Relaxed structures from a DFT study of a proton bound to O at the 180° domain wall on (100) in tetragonal PbTiO3

They can include metastable forms and reference structures, such as a clean host or a free molecule. Learned potentials proposed many of the starting structures, and made any amorphous part.

The defect with the wall at one place (HO108Pb36Ti36, charge +1), relaxed in r2SCAN+rVV10:
181
Lattice="8.2658 0 0 0 7.8106 0 0.0004 0.0001 35.1343" pbc="T T T"
Pb 4.103 0.192 0.002
Pb 8.243 0.192 -0.001
O 2.034 1.872 0.005
O 6.167 1.871 0.004
Pb 4.104 4.097 0.001
Pb 8.245 4.097 -0.003
O 2.034 5.777 0.004
O 6.167 5.778 0.004
O 0.075 1.923 1.927
O 4.208 1.923 1.927
Ti 1.887 2.009 1.943
Ti 6.02 2.009 1.943
O 0.075 5.829 1.928
O 4.208 5.829 1.927
Ti 1.887 5.914 1.943
Ti 6.02 5.914 1.943
O 2.146 3.883 1.971
O 6.279 3.882 1.97
O 2.147 7.788 1.969
O 6.279 7.788 1.972
Pb 3.773 0.035 3.892
Pb 7.906 0.036 3.891
O 2.187 1.927 3.91
O 6.32 1.929 3.91
Pb 3.773 3.941 3.891
Pb 7.906 3.941 3.891
O 2.188 5.835 3.91
O 6.32 5.832 3.91
Ti 1.872 1.961 5.847
Ti 6.005 1.961 5.848
Ti 1.872 5.866 5.848
Ti 6.005 5.866 5.848
O 0.1 1.938 5.862
O 4.232 1.938 5.862
O 2.196 3.894 5.863
O 6.328 3.894 5.867
O 0.099 5.842 5.862
O 4.232 5.843 5.862
O 2.195 7.8 5.868
O 6.328 7.799 5.864
Pb 3.78 0.033 7.783
Pb 7.914 0.033 7.782
O 2.197 1.934 7.813
O 6.33 1.928 7.812
Pb 3.781 3.939 7.782
Pb 7.914 3.938 7.782
O 2.197 5.831 7.813
O 6.331 5.837 7.812
O 0.095 1.927 9.8
O 4.227 1.926 9.801
Ti 1.904 2.008 9.755
Ti 6.036 2.008 9.754
O 2.172 3.885 9.77
O 6.305 3.885 9.758
O 0.095 5.833 9.801
O 4.228 5.833 9.8
Ti 1.904 5.913 9.755
Ti 6.037 5.912 9.754
O 2.173 7.79 9.755
O 6.307 7.79 9.766
Pb 4.072 0.177 11.665
Pb 8.203 0.179 11.663
O 2.075 1.862 11.715
O 6.21 1.879 11.712
Pb 4.08 4.084 11.669
Pb 8.206 4.083 11.669
O 2.077 5.793 11.715
O 6.208 5.774 11.713
O 4.013 1.922 13.648
O 8.147 1.917 13.65
Ti 2.201 2 13.637
Ti 6.333 1.999 13.638
O 4.014 5.818 13.649
Ti 2.201 5.901 13.638
Ti 6.333 5.906 13.638
O 1.943 3.878 13.678
O 6.082 3.877 13.694
O 8.147 5.824 13.65
O 1.954 7.783 13.712
O 6.078 7.783 13.684
Pb 0.306 0.027 15.558
Pb 4.43 0.026 15.568
O 1.893 1.947 15.63
O 6.024 1.919 15.622
Pb 0.306 3.93 15.563
Pb 4.433 3.932 15.565
O 1.896 5.807 15.63
O 6.023 5.834 15.622
Ti 2.209 1.943 17.549
Ti 6.312 1.946 17.541
Ti 2.209 5.857 17.548
Ti 6.312 5.857 17.541
O 3.978 1.93 17.571
O 8.096 1.927 17.593
O 1.874 3.889 17.63
O 6.027 3.889 17.582
O 3.978 5.845 17.572
O 8.097 5.847 17.591
O 1.865 7.795 17.554
O 6.019 7.794 17.595
Pb 0.21 3.902 19.404
Pb 0.198 7.807 19.379
O 1.864 1.872 19.538
O 6.013 1.935 19.526
Pb 4.442 3.898 19.504
O 6.014 5.842 19.526
O 1.862 5.904 19.538
Pb 4.419 7.803 19.53
Ti 2.166 2.042 21.428
O 1.817 3.892 21.444
Ti 2.166 5.742 21.428
Ti 6.352 1.942 21.459
O 8.114 1.893 21.468
O 3.934 2.014 21.464
O 6.049 3.891 21.485
O 3.934 5.767 21.463
Ti 6.352 5.846 21.459
O 8.114 5.888 21.469
O 5.985 7.796 21.479
O 1.974 7.797 21.601
H 2.428 7.796 22.461
O 1.86 1.948 23.416
O 6.024 1.925 23.43
Pb 4.431 3.895 23.396
O 1.862 5.835 23.416
O 6.022 5.858 23.43
Pb 0.253 3.896 23.486
Pb 0.125 7.804 23.55
Pb 4.555 7.8 23.499
Ti 2.206 1.938 25.35
O 3.977 1.934 25.371
O 8.094 1.936 25.371
Ti 6.318 1.968 25.414
O 1.87 3.893 25.377
O 6.021 3.893 25.375
Ti 6.319 5.824 25.414
O 8.094 5.849 25.37
Ti 2.205 5.852 25.35
O 3.977 5.851 25.372
O 1.857 7.798 25.362
O 6.025 7.798 25.363
O 1.883 1.935 27.327
O 6.008 1.937 27.332
Pb 0.321 3.9 27.343
O 1.883 5.848 27.326
O 6.008 5.845 27.332
Pb 4.401 3.901 27.367
Pb 0.311 7.805 27.352
Pb 4.416 7.805 27.364
Ti 2.203 1.95 29.282
O 3.976 1.938 29.278
O 8.11 1.939 29.29
Ti 6.339 1.952 29.299
O 1.887 3.893 29.276
O 6.009 3.893 29.276
O 3.976 5.843 29.277
O 8.11 5.844 29.29
Ti 2.202 5.857 29.283
Ti 6.339 5.855 29.299
O 1.885 7.798 29.281
O 6.011 7.798 29.279
Pb 0.303 0.03 31.243
Pb 4.433 0.029 31.246
O 1.888 1.93 31.233
O 6.017 1.93 31.233
Pb 0.304 3.934 31.242
Pb 4.432 3.935 31.246
O 1.889 5.833 31.233
O 6.017 5.833 31.233
O 3.997 1.924 33.217
O 8.13 1.924 33.218
Ti 2.186 2.007 33.192
Ti 6.318 2.008 33.199
O 1.925 3.883 33.176
O 6.057 3.883 33.174
O 3.997 5.829 33.217
O 8.13 5.829 33.218
Ti 2.186 5.912 33.192
Ti 6.319 5.913 33.199
O 1.925 7.788 33.175
O 6.057 7.788 33.171

The defect with the wall at one place (HO108Pb36Ti36, charge +1), relaxed in r2SCAN+rVV10:
181
Lattice="8.2658 0 0 0 7.8106 0 0.0004 0.0001 35.1343" pbc="T T T"
O 2.001 1.865 0.006
O 6.131 1.88 0.003
O 1.999 5.794 0.006
O 6.133 5.777 0.003
O 0.064 1.923 1.939
O 4.196 1.919 1.941
Ti 1.876 2 1.928
Ti 6.01 1.999 1.929
O 0.063 5.819 1.94
O 4.196 5.825 1.942
Ti 1.876 5.901 1.929
Ti 6.009 5.906 1.929
O 2.134 3.88 1.969
O 6.261 3.878 1.984
O 2.123 7.784 2.002
O 6.264 7.784 1.974
Pb 3.771 0.028 3.849
Pb 7.913 0.026 3.858
O 2.184 1.948 3.921
O 6.319 1.92 3.913
Pb 3.771 3.931 3.853
Pb 7.91 3.932 3.856
O 2.18 5.808 3.921
O 6.32 5.835 3.913
Ti 1.868 1.944 5.839
Ti 6.03 1.947 5.832
Ti 1.868 5.858 5.839
Ti 6.03 5.857 5.832
O 2.212 7.795 5.845
O 0.099 1.931 5.862
O 4.246 1.928 5.884
O 2.203 3.89 5.921
O 6.315 3.89 5.873
O 0.099 5.846 5.863
O 4.246 5.848 5.882
O 6.324 7.795 5.885
Pb 3.867 3.902 7.696
Pb 3.878 7.807 7.67
O 2.213 1.873 7.829
O 6.329 1.936 7.817
Pb 7.9 3.898 7.795
O 6.329 5.843 7.817
O 2.215 5.904 7.829
Pb 7.923 7.803 7.821
Ti 5.99 1.941 9.75
Ti 1.911 2.043 9.719
O 2.26 3.892 9.736
Ti 1.911 5.742 9.72
O 4.228 1.895 9.759
O 0.143 2.015 9.754
O 6.294 3.892 9.775
O 0.143 5.769 9.754
Ti 5.99 5.846 9.75
O 4.229 5.888 9.76
O 6.357 7.797 9.77
O 2.104 7.797 9.892
H 1.651 7.797 10.752
O 2.216 1.948 11.707
O 6.319 1.926 11.721
Pb 7.911 3.893 11.687
O 2.215 5.836 11.707
O 6.319 5.859 11.721
Pb 3.823 3.894 11.777
Pb 3.952 7.8 11.842
Pb 7.788 7.798 11.79
Ti 1.871 1.937 13.641
Ti 1.871 5.851 13.641
O 0.099 1.934 13.662
O 4.248 1.937 13.662
Ti 6.024 1.966 13.706
O 2.206 3.893 13.668
O 6.321 3.893 13.666
O 4.248 5.85 13.662
Ti 6.024 5.822 13.706
O 0.099 5.852 13.663
O 2.22 7.799 13.653
O 6.317 7.799 13.654
O 2.193 1.936 15.618
O 6.334 1.938 15.623
Pb 3.755 3.899 15.635
O 2.193 5.849 15.618
O 6.334 5.846 15.623
Pb 3.765 7.804 15.644
Pb 7.94 3.899 15.659
Pb 7.926 7.804 15.656
O 0.1 1.939 17.569
Ti 1.873 1.949 17.574
O 4.232 1.94 17.582
Ti 6.002 1.952 17.59
O 2.188 3.894 17.567
O 6.333 3.893 17.568
O 0.1 5.844 17.569
O 4.232 5.844 17.582
Ti 1.873 5.856 17.574
Ti 6.002 5.855 17.59
O 2.191 7.799 17.573
O 6.331 7.799 17.57
Pb 3.772 0.029 19.536
Pb 7.908 0.029 19.537
O 2.187 1.931 19.525
O 6.324 1.93 19.524
Pb 3.771 3.934 19.534
Pb 7.909 3.934 19.538
O 2.187 5.833 19.524
O 6.324 5.833 19.524
O 0.078 1.924 21.508
O 4.211 1.925 21.51
Ti 1.889 2.007 21.484
Ti 6.022 2.008 21.491
O 2.151 3.884 21.468
O 6.284 3.883 21.465
O 0.078 5.829 21.508
O 4.211 5.83 21.509
Ti 1.889 5.912 21.484
Ti 6.023 5.913 21.49
O 2.15 7.789 21.467
O 6.284 7.788 21.463
Pb 4.096 0.191 23.425
Pb 8.238 0.191 23.428
O 2.041 1.873 23.43
O 6.175 1.872 23.429
Pb 4.096 4.097 23.424
Pb 8.236 4.097 23.428
O 2.041 5.778 23.43
O 6.174 5.779 23.429
O 4 1.924 25.353
O 8.133 1.924 25.352
Ti 2.188 2.01 25.369
Ti 6.321 2.009 25.369
O 1.929 3.884 25.396
O 6.062 3.883 25.395
O 4 5.83 25.353
O 8.133 5.83 25.352
Ti 2.188 5.915 25.369
Ti 6.321 5.915 25.369
O 1.928 7.789 25.395
O 6.062 7.789 25.397
Pb 0.302 0.036 27.318
Pb 4.435 0.036 27.317
O 1.888 1.928 27.336
O 6.021 1.93 27.336
Pb 0.302 3.941 27.318
Pb 4.436 3.941 27.317
O 1.888 5.836 27.336
O 6.021 5.834 27.336
O 3.977 1.939 29.288
O 8.11 1.939 29.287
Ti 2.204 1.962 29.273
Ti 6.338 1.961 29.273
O 1.881 3.895 29.289
O 6.014 3.895 29.292
O 3.977 5.844 29.287
O 8.11 5.844 29.288
Ti 2.204 5.866 29.273
Ti 6.337 5.867 29.273
O 1.882 7.801 29.293
O 6.014 7.801 29.289
Pb 0.297 0.033 31.209
Pb 4.429 0.033 31.207
O 1.879 1.935 31.238
O 6.012 1.929 31.237
Pb 0.297 3.938 31.208
Pb 4.429 3.938 31.208
O 1.88 5.833 31.238
O 6.011 5.838 31.238
O 3.982 1.928 33.226
O 8.116 1.928 33.226
Ti 2.173 2.007 33.18
Ti 6.307 2.008 33.179
O 1.905 3.886 33.195
O 6.037 3.886 33.184
O 3.982 5.834 33.226
O 8.115 5.834 33.225
Ti 2.174 5.913 33.181
Ti 6.307 5.912 33.179
O 1.903 7.792 33.181
O 6.035 7.791 33.191
Pb 0.009 0.176 35.09
Pb 4.145 0.178 35.088
Pb 0.001 4.083 35.094
Pb 4.141 4.082 35.094

The defect with the wall at one place (HO108Pb36Ti36, charge +1), relaxed in r2SCAN+rVV10:
181
Lattice="8.2658 0 0 0 7.8106 0 0.0004 0.0001 35.1343" pbc="T T T"
O 2 1.874 0.006
O 6.132 1.877 0.005
O 2 5.784 0.006
O 6.131 5.78 0.005
O 0.054 1.923 1.937
O 4.187 1.922 1.937
Ti 1.867 2.005 1.932
Ti 6 2.005 1.932
O 0.054 5.826 1.937
O 4.187 5.827 1.937
Ti 1.867 5.91 1.932
Ti 6 5.911 1.932
O 2.123 3.882 1.977
O 6.254 3.882 1.982
O 2.12 7.788 1.984
O 6.255 7.787 1.978
Pb 3.761 0.035 3.865
Pb 7.894 0.034 3.865
O 2.172 1.933 3.916
O 6.303 1.926 3.915
Pb 3.761 3.939 3.865
Pb 7.894 3.94 3.865
O 2.17 5.829 3.916
O 6.304 5.835 3.915
Ti 1.861 1.958 5.837
Ti 5.995 1.96 5.835
Ti 1.862 5.865 5.836
Ti 5.994 5.864 5.836
O 0.088 1.937 5.867
O 4.222 1.938 5.87
O 2.182 3.894 5.885
O 6.317 3.894 5.872
O 0.089 5.845 5.868
O 4.221 5.844 5.868
O 2.185 7.8 5.869
O 6.316 7.8 5.878
Pb 3.777 0.027 7.755
Pb 7.908 0.025 7.756
O 2.191 1.92 7.82
O 6.328 1.937 7.817
Pb 3.774 3.931 7.756
Pb 7.909 3.932 7.757
O 6.325 5.834 7.817
O 2.193 5.853 7.821
Ti 1.902 1.997 9.749
Ti 6.033 1.997 9.744
Ti 1.904 5.902 9.748
Ti 6.03 5.902 9.745
O 0.099 1.934 9.812
O 4.23 1.931 9.803
O 2.189 3.889 9.754
O 6.317 3.889 9.78
O 0.1 5.833 9.809
O 4.228 5.839 9.809
O 2.179 7.794 9.806
O 6.318 7.794 9.767
Pb 4.015 0.144 11.645
Pb 8.148 0.144 11.626
Pb 3.994 4.038 11.629
Pb 8.147 4.059 11.632
O 2.117 1.931 11.72
O 6.235 1.876 11.714
O 2.101 5.75 11.72
O 6.244 5.805 11.712
Ti 2.221 1.988 13.645
Ti 6.312 1.994 13.628
Ti 2.221 5.905 13.642
Ti 6.309 5.904 13.63
O 1.947 7.783 13.644
O 4.032 1.912 13.665
O 8.144 1.91 13.684
O 6.112 3.876 13.694
O 4.032 5.836 13.657
O 8.142 5.818 13.683
O 6.111 7.783 13.712
O 1.966 3.876 13.756
Pb 0.204 0.046 15.449
Pb 0.219 3.958 15.466
Pb 4.438 0.028 15.624
O 1.904 1.843 15.638
O 6.046 1.921 15.631
Pb 4.462 3.927 15.592
O 6.047 5.824 15.63
O 1.896 5.895 15.636
Ti 2.185 2.042 17.514
O 1.842 3.889 17.546
Ti 2.187 5.742 17.516
Ti 6.378 1.948 17.551
O 8.142 1.882 17.565
O 3.956 2.008 17.559
O 6.075 3.887 17.593
O 3.957 5.761 17.558
Ti 6.376 5.851 17.55
O 8.14 5.883 17.567
O 6.009 7.793 17.583
O 1.996 7.792 17.711
H 2.463 7.795 18.563
O 1.877 1.946 19.518
O 6.046 1.919 19.532
Pb 4.449 3.896 19.482
O 1.881 5.828 19.518
O 6.042 5.855 19.532
Pb 0.15 -0.001 19.627
Pb 0.275 3.899 19.57
Pb 4.58 7.801 19.592
Ti 2.22 1.937 21.441
Ti 2.219 5.851 21.44
O 3.992 1.933 21.471
O 8.11 1.934 21.474
Ti 6.335 1.966 21.506
O 1.885 3.891 21.482
O 6.037 3.891 21.478
O 3.991 5.849 21.474
Ti 6.336 5.821 21.505
O 8.111 5.846 21.474
O 1.873 7.797 21.465
O 6.038 7.796 21.468
O 1.894 1.935 23.428
O 6.019 1.938 23.432
Pb 0.331 3.895 23.43
Pb 4.411 3.896 23.45
O 1.893 5.849 23.429
O 6.019 5.846 23.432
Pb 0.321 7.8 23.438
Pb 4.426 7.8 23.448
Ti 2.209 1.942 25.372
O 3.981 1.941 25.376
Ti 6.345 1.944 25.388
O 8.114 1.941 25.387
O 1.893 3.894 25.381
O 6.015 3.894 25.381
Ti 2.209 5.849 25.372
O 3.981 5.846 25.376
Ti 6.345 5.847 25.388
O 8.114 5.846 25.388
O 1.89 7.799 25.387
O 6.017 7.799 25.383
O 1.887 1.942 27.336
O 6.016 1.942 27.335
Pb 0.305 3.901 27.326
Pb 4.431 3.901 27.329
O 1.887 5.845 27.336
O 6.016 5.846 27.335
Pb 0.304 7.806 27.328
Pb 4.433 7.806 27.329
O 3.975 1.941 29.293
O 8.107 1.941 29.293
Ti 2.203 1.953 29.279
Ti 6.336 1.953 29.284
O 1.88 3.896 29.291
O 6.012 3.896 29.289
O 3.975 5.846 29.293
O 8.107 5.846 29.293
Ti 2.203 5.858 29.279
Ti 6.336 5.858 29.284
O 1.88 7.801 29.291
O 6.012 7.801 29.288
Pb 0.294 0.03 31.217
Pb 4.424 0.03 31.217
O 1.876 1.933 31.239
O 6.01 1.931 31.238
Pb 0.293 3.935 31.217
Pb 4.424 3.936 31.218
O 1.876 5.837 31.239
O 6.01 5.838 31.238
O 3.979 1.929 33.225
O 8.112 1.929 33.227
Ti 2.17 2.009 33.185
Ti 6.303 2.01 33.187
O 1.902 3.887 33.188
O 6.036 3.886 33.184
O 3.979 5.834 33.225
O 8.112 5.835 33.227
Ti 2.17 5.915 33.184
Ti 6.303 5.915 33.187
O 1.903 7.792 33.186
O 6.035 7.792 33.186
Pb 4.121 0.185 35.103
Pb 8.256 0.184 35.102
Pb 4.119 4.09 35.104
Pb 8.255 4.09 35.103

The defect with the wall at one place (HO108Pb36Ti36, charge +1), relaxed in r2SCAN+rVV10:
181
Lattice="8.2658 0 0 0 7.8106 0 0.0004 0.0001 35.1343" pbc="T T T"
Pb 4.104 0.189 0.003
Pb 8.238 0.189 0.003
O 2.037 1.87 0.003
O 6.171 1.871 0.003
Pb 4.102 4.094 0.005
Pb 8.242 4.094 0.001
O 2.037 5.777 0.003
O 6.171 5.777 0.003
O 0.071 1.923 1.925
O 4.204 1.923 1.923
Ti 1.882 2.007 1.945
Ti 6.015 2.008 1.942
O 0.071 5.828 1.926
O 4.204 5.828 1.923
Ti 1.883 5.913 1.945
Ti 6.015 5.912 1.942
O 2.142 3.882 1.966
O 6.275 3.882 1.969
O 2.142 7.787 1.968
O 6.275 7.787 1.969
Pb 3.761 0.031 3.897
Pb 7.896 0.031 3.894
O 2.176 1.929 3.909
O 6.309 1.93 3.909
Pb 3.76 3.936 3.897
Pb 7.897 3.938 3.894
O 2.176 5.834 3.909
O 6.309 5.834 3.91
Ti 5.986 1.955 5.842
Ti 5.985 5.86 5.843
O 0.08 1.939 5.857
O 4.215 1.941 5.856
Ti 1.853 1.954 5.851
O 2.174 3.895 5.862
O 6.31 3.895 5.867
O 0.081 5.846 5.857
O 4.214 5.845 5.856
Ti 1.854 5.86 5.85
O 2.175 7.8 5.862
O 6.31 7.8 5.864
Pb 3.753 0.005 7.791
Pb 7.892 0.002 7.782
O 2.17 1.939 7.813
O 6.309 1.938 7.812
Pb 3.751 3.907 7.79
Pb 7.895 3.911 7.784
O 2.169 5.845 7.813
O 6.31 5.849 7.814
Ti 5.979 1.958 9.735
Ti 5.975 5.856 9.74
O 0.079 1.939 9.784
O 4.211 1.944 9.76
Ti 1.855 1.952 9.764
O 2.161 3.895 9.77
O 6.317 3.898 9.765
O 0.084 5.847 9.789
O 4.207 5.845 9.759
Ti 1.862 5.862 9.761
O 2.169 7.801 9.769
O 6.31 7.802 9.777
Pb 7.915 0.023 11.64
Pb 7.94 3.945 11.649
Pb 3.732 0.032 11.708
O 2.168 1.929 11.719
O 6.304 1.949 11.713
Pb 3.715 3.92 11.702
O 2.17 5.838 11.721
O 6.306 5.83 11.716
Ti 6.003 2.027 13.601
Ti 5.991 5.864 13.621
O 0.053 1.927 13.713
O 4.206 1.94 13.689
Ti 1.87 1.986 13.723
O 2.137 3.878 13.668
O 6.269 3.898 13.699
O 0.07 5.84 13.708
O 4.196 5.82 13.696
Ti 1.888 5.921 13.708
O 2.143 7.791 13.668
O 6.274 7.795 13.661
Pb 7.87 0.107 15.405
Pb 4.229 0.194 15.64
O 6.163 1.834 15.61
O 2.069 1.914 15.642
Pb 4.108 4.047 15.573
Pb 8.189 4.077 15.575
O 2.043 5.766 15.648
O 6.204 5.845 15.604
H 1.662 7.76 16.562
O 6.076 3.882 17.546
O 1.959 7.779 17.484
O 4.002 1.935 17.557
O 8.148 1.95 17.575
Ti 2.204 2.042 17.583
Ti 6.364 2.002 17.593
O 1.95 3.885 17.637
Ti 2.227 5.747 17.607
O 4.015 5.785 17.559
O 8.14 5.803 17.578
Ti 6.347 5.875 17.585
O 6.061 7.785 17.58
Pb 4.463 0.016 19.541
O 1.91 1.85 19.502
O 6.038 1.938 19.527
O 6.035 5.82 19.528
O 1.914 5.909 19.505
Pb 0.259 0.01 19.577
Pb 0.248 3.918 19.602
Pb 4.462 3.907 19.56
O 8.126 1.936 21.448
O 1.905 3.889 21.413
O 8.125 5.836 21.448
Ti 2.224 1.936 21.477
O 3.996 1.927 21.465
Ti 6.349 1.943 21.502
O 6.041 3.887 21.472
O 3.997 5.844 21.471
Ti 2.227 5.856 21.488
Ti 6.347 5.851 21.496
O 1.888 7.793 21.498
O 6.041 7.794 21.454
O 6.038 1.93 23.424
O 1.901 1.957 23.416
O 1.902 5.819 23.418
O 6.036 5.846 23.424
Pb 0.323 3.895 23.459
Pb 4.446 3.898 23.463
Pb 0.321 7.803 23.456
Pb 4.445 7.801 23.461
Ti 2.224 1.942 25.39
O 3.995 1.938 25.369
Ti 6.359 1.941 25.396
O 8.13 1.939 25.374
O 1.901 3.89 25.379
O 6.035 3.89 25.367
Ti 2.224 5.845 25.393
O 3.994 5.841 25.369
Ti 6.36 5.847 25.395
O 8.13 5.841 25.374
O 1.905 7.796 25.354
O 6.035 7.796 25.375
O 1.904 1.93 27.326
O 6.035 1.938 27.328
O 1.904 5.848 27.326
O 6.035 5.839 27.328
Pb 0.319 3.898 27.351
Pb 4.451 3.9 27.352
Pb 0.319 7.805 27.352
Pb 4.451 7.804 27.352
Ti 2.223 1.949 29.294
O 3.994 1.936 29.285
Ti 6.355 1.95 29.295
O 8.127 1.935 29.283
O 1.901 3.891 29.272
O 6.033 3.891 29.278
O 3.994 5.842 29.284
O 8.127 5.842 29.283
Ti 2.223 5.855 29.295
Ti 6.356 5.855 29.295
O 1.899 7.796 29.28
O 6.033 7.796 29.275
Pb 0.314 0.029 31.244
Pb 4.447 0.028 31.245
O 1.899 1.929 31.231
O 6.033 1.925 31.232
Pb 0.314 3.933 31.244
Pb 4.447 3.934 31.245
O 1.9 5.829 31.231
O 6.033 5.833 31.232
O 4.005 1.922 33.216
O 8.138 1.922 33.216
Ti 2.194 2.005 33.198
Ti 6.326 2.006 33.198
O 1.933 3.881 33.174
O 6.066 3.881 33.172
O 4.005 5.827 33.216
O 8.138 5.827 33.216
Ti 2.194 5.911 33.198
Ti 6.326 5.911 33.198
O 1.934 7.786 33.171
O 6.066 7.786 33.173

The defect with the wall at one place (HO108Pb36Ti36, charge +1), relaxed in r2SCAN+rVV10:
181
Lattice="8.2658 0 0 0 7.8106 0 0.0004 0.0001 35.1343" pbc="T T T"
Pb 4.101 0.188 0.011
Pb 8.238 0.188 0.009
O 2.052 1.869 0
O 6.184 1.871 0
Pb 4.102 4.093 0.011
Pb 8.238 4.093 0.009
O 2.052 5.777 0
O 6.184 5.776 -0.001
O 0.08 1.923 1.919
O 4.213 1.923 1.919
Ti 1.891 2.006 1.944
Ti 6.024 2.006 1.943
O 0.08 5.828 1.919
O 4.213 5.828 1.919
Ti 1.891 5.911 1.943
Ti 6.024 5.912 1.943
O 2.154 3.881 1.96
O 6.285 3.881 1.962
O 2.153 7.787 1.963
O 6.286 7.786 1.961
Pb 3.768 0.028 3.901
Pb 7.902 0.028 3.901
O 2.184 1.929 3.905
O 6.316 1.926 3.904
Pb 3.768 3.933 3.901
Pb 7.902 3.933 3.901
O 2.183 5.83 3.905
O 6.316 5.833 3.905
Ti 1.858 1.949 5.848
Ti 5.991 1.949 5.846
Ti 1.858 5.855 5.847
Ti 5.991 5.854 5.846
O 0.086 1.937 5.851
O 4.22 1.936 5.852
O 2.18 3.891 5.862
O 6.314 3.891 5.856
O 0.087 5.842 5.851
O 4.219 5.842 5.852
O 2.182 7.797 5.854
O 6.314 7.797 5.859
O 2.175 1.93 7.81
O 6.31 1.939 7.808
Pb 3.76 3.898 7.793
Pb 7.893 3.899 7.793
O 2.175 5.849 7.809
O 6.31 5.84 7.808
Pb 3.76 7.804 7.793
Pb 7.893 7.803 7.793
Ti 5.984 1.941 9.745
Ti 1.853 5.845 9.748
Ti 5.983 5.847 9.747
O 0.082 1.938 9.766
Ti 1.852 1.942 9.751
O 4.213 1.939 9.761
O 2.176 3.89 9.755
O 6.308 3.89 9.768
O 0.082 5.841 9.766
O 4.213 5.841 9.761
O 2.172 7.796 9.78
O 6.308 7.796 9.759
O 6.303 1.929 11.711
O 2.174 1.957 11.719
Pb 3.752 3.895 11.685
Pb 7.895 3.897 11.682
O 2.173 5.819 11.718
O 6.304 5.846 11.711
Pb 3.753 7.802 11.687
Pb 7.896 7.801 11.683
Ti 5.989 1.942 13.639
Ti 5.992 5.851 13.645
O 2.185 7.792 13.635
O 0.078 1.928 13.671
Ti 1.849 1.935 13.663
O 4.212 1.936 13.685
O 2.169 3.889 13.722
O 6.298 3.887 13.661
O 0.077 5.843 13.664
O 4.214 5.836 13.687
Ti 1.847 5.856 13.653
O 6.298 7.794 13.68
Pb 3.824 3.919 15.543
Pb 3.811 0.007 15.568
Pb 7.872 0.014 15.601
O 2.162 1.849 15.633
O 6.298 1.94 15.608
Pb 7.875 3.905 15.582
O 6.302 5.819 15.606
O 2.157 5.912 15.631
Ti 5.973 1.999 17.547
O 2.12 3.885 17.494
Ti 1.838 5.747 17.534
O 0.067 1.934 17.573
O 4.188 1.947 17.562
Ti 1.863 2.042 17.554
O 6.252 3.882 17.589
O 0.053 5.789 17.574
O 4.199 5.806 17.556
Ti 5.993 5.869 17.556
O 6.276 7.785 17.551
O 2.111 7.78 17.653
H 2.424 7.76 18.57
Pb 8.113 0.184 19.502
O 6.17 1.83 19.526
O 1.991 1.925 19.494
O 2.022 5.764 19.488
O 6.123 5.858 19.534
Pb 0.004 4.028 19.596
Pb 4.159 4.065 19.564
Pb 4.476 0.09 19.728
O 4.019 1.933 21.421
O 8.128 1.94 21.445
Ti 2.206 1.978 21.419
O 6.069 3.898 21.431
O 4.001 5.837 21.429
O 8.141 5.822 21.437
Ti 2.186 5.917 21.435
Ti 6.331 2.023 21.535
O 1.922 3.88 21.462
Ti 6.346 5.858 21.516
O 1.929 7.794 21.462
O 6.061 7.795 21.479
Pb 0.34 0.029 23.435
O 1.905 1.929 23.414
O 6.034 1.952 23.423
Pb 0.358 3.915 23.442
O 1.903 5.841 23.412
O 6.035 5.828 23.42
Pb 4.426 0.017 23.503
Pb 4.401 3.94 23.498
O 3.991 5.847 25.346
O 3.997 1.94 25.352
O 8.131 1.943 25.374
Ti 2.221 1.95 25.378
Ti 6.362 1.957 25.405
O 1.915 3.895 25.361
O 6.024 3.897 25.372
O 8.135 5.845 25.377
Ti 2.213 5.861 25.38
Ti 6.368 5.855 25.399
O 1.906 7.801 25.363
O 6.032 7.801 25.355
O 1.907 1.939 27.322
O 6.036 1.937 27.323
O 1.909 5.845 27.322
O 6.034 5.85 27.322
Pb 0.324 0.004 27.354
Pb 4.452 0 27.362
Pb 0.327 3.905 27.354
Pb 4.449 3.909 27.361
O 4 1.938 29.277
O 8.131 1.94 29.279
Ti 2.228 1.953 29.29
Ti 6.36 1.954 29.299
O 1.906 3.894 29.271
O 6.037 3.894 29.267
O 3.999 5.845 29.278
O 8.132 5.844 29.278
Ti 2.227 5.859 29.291
Ti 6.361 5.859 29.297
O 1.905 7.799 29.271
O 6.037 7.799 29.271
Pb 0.321 0.031 31.249
O 1.907 1.928 31.227
O 6.04 1.929 31.227
Pb 0.321 3.935 31.248
O 1.907 5.833 31.227
O 6.04 5.832 31.226
Pb 4.451 0.031 31.251
Pb 4.451 3.937 31.251
O 4.014 1.922 33.209
O 8.147 1.922 33.211
Ti 2.202 2.006 33.196
Ti 6.335 2.006 33.199
O 1.944 3.881 33.167
O 6.076 3.881 33.166
O 4.014 5.827 33.209
O 8.147 5.827 33.212
Ti 2.202 5.911 33.196
Ti 6.335 5.911 33.199
O 1.944 7.787 33.166
O 6.077 7.786 33.165
